Relaxed crystal structures

Y2IrO6 (P212121), relaxed in r2SCAN:
{"group": "P2_12_12_1", "cell": {"a": 8.878, "b": 5.312, "c": 10.254}, "sites": [["Y", "4a", 0.885, 0.3186, 0.3166], ["Y", "4a", 0.9241, 0.2419, 0.9524], ["Ir", "4a", 0.2553, 0.2658, 0.3873], ["O", "4a", 0.1067, 0.5318, 0.3417], ["O", "4a", 0.2174, 0.3855, 0.562], ["O", "4a", 0.4134, 0.481, 0.3582], ["O", "4a", 0.0738, 0.0401, 0.389], ["O", "4a", 0.3681, -0.0003, 0.468], ["O", "4a", 0.2748, 0.1427, 0.2121]]}

TiTa2O6 (C2/m), relaxed in r2SCAN:
{"group": "C2/m", "cell": {"a": 9.011, "b": 6.803, "c": 7.36, "beta": 114.6}, "sites": [["Ti", "4i", 0.3476, 0, 0.3467], ["Ta", "2a", 0, 0, 0], ["Ta", "2c", 0, 0, 0.5], ["Ta", "4i", 0.32, 0, 0.8207], ["O", "4g", 0, 0.3007, 0], ["O", "4i", 0.0956, 0, 0.2968], ["O", "4i", 0.2284, 0, 0.0303], ["O", "4i", 0.4303, 0, 0.6397], ["O", "8j", 0.1704, 0.2113, 0.672]]}
